Relaxed structures: Pnnm PtGe2(101) on Im-3m W(100)

1 cell of PtGe2(101) on 4 of W(100), with [10-1] along [001]; the film is strained by +1.6% and −2.3% in the plane and +0.2% along its normal. The learned potential PET-MAD placed the film on the substrate, for up to three pairs of terminations. DFT then relaxed up to 6 Å on each side of the interface, with the rest of the substrate held and the rest of the film rigid, and the same atoms of each slab alone.

The interface (20 Ge, 10 Pt and 32 W atoms), relaxed in r2SCAN+rVV10:
62
Lattice="6.3177 0 0 0 6.3177 0 0 0 38.4" pbc="T T F"
W 1.586 1.579 7.258
W 4.745 1.579 7.258
W 1.586 4.738 7.258
W 4.745 4.738 7.258
W 0.002 0.001 8.653
W 3.161 0.001 8.653
W 0.002 3.159 8.653
W 3.161 3.159 8.653
W 1.58 1.579 10.303
W 4.739 1.579 10.303
W 1.58 4.738 10.303
W 4.739 4.738 10.303
W 0 0 11.847
W 3.159 0 11.847
W 0 3.159 11.847
W 3.159 3.159 11.847
W 1.577 1.582 13.447
W 4.737 1.579 13.447
W 1.581 4.738 13.44
W 4.737 4.739 13.445
W 0.004 0.003 14.992
W 3.162 0.003 15.008
W 3.153 3.157 15.004
W 6.314 3.156 14.993
W 1.599 1.589 16.622
W 4.735 1.595 16.618
W 1.563 4.734 16.574
W 4.742 4.729 16.582
W 6.294 6.312 18.03
W 3.142 3.281 18.11
W 0.022 3.126 18.154
W 3.239 6.168 18.205
Ge 1.63 1.486 19.515
Ge 4.887 6.231 20.187
Pt 4.001 2.187 20.336
Pt 0.912 5.398 20.332
Ge 3.182 4.533 20.625
Ge 6.298 3.133 20.762
Ge 3.119 1.385 22.544
Ge 0.005 6.203 22.592
Pt 5.5 2.227 22.903
Pt 2.331 5.363 22.927
Ge 1.529 3.052 23.415
Ge 4.671 4.541 23.387
Ge 4.501 1.379 25.122
Ge 1.369 6.205 25.143
Pt 0.546 2.213 25.583
Pt 3.702 5.371 25.581
Ge 2.907 3.043 26.039
Ge 6.036 4.539 26.015
Ge 5.94 1.362 27.8
Ge 2.782 6.218 27.809
Pt 1.922 2.197 28.233
Pt 5.083 5.387 28.232
Ge 4.287 3.053 28.567
Ge 1.123 4.531 28.565
Ge 4.514 6.259 30.648
Ge 1.356 1.312 30.651
Pt 3.643 2.261 30.785
Pt 0.485 5.308 30.792
Ge 5.905 3.052 31.129
Ge 2.748 4.518 31.128

The strained slab of Pnnm PtGe2(101) alone (20 Ge and 10 Pt atoms), relaxed in r2SCAN+rVV10:
30
Lattice="6.3177 0 0 0 6.3177 0 0 0 24" pbc="T T F"
Ge 0.541 1.442 6.559
Pt 2.867 2.231 6.57
Pt 6.025 5.428 6.571
Ge 3.699 6.215 6.557
Ge 5.141 3.147 6.837
Ge 1.981 4.51 6.838
Ge 3.115 1.426 8.889
Ge 6.28 6.229 8.893
Pt 5.488 2.259 9.266
Pt 2.329 5.394 9.266
Ge 1.483 3.092 9.706
Ge 4.641 4.564 9.694
Ge 4.507 1.418 11.449
Ge 1.376 6.244 11.47
Pt 0.552 2.252 11.91
Pt 3.709 5.409 11.908
Ge 6.042 4.577 12.342
Ge 2.913 3.082 12.366
Ge 5.946 1.4 14.127
Ge 2.789 6.257 14.136
Pt 1.929 2.236 14.56
Pt 5.09 5.426 14.559
Ge 4.293 3.091 14.894
Ge 1.129 4.569 14.892
Ge 1.362 1.351 16.978
Ge 4.521 6.297 16.975
Pt 3.649 2.3 17.112
Pt 0.492 5.347 17.119
Ge 5.911 3.09 17.456
Ge 2.755 4.556 17.455
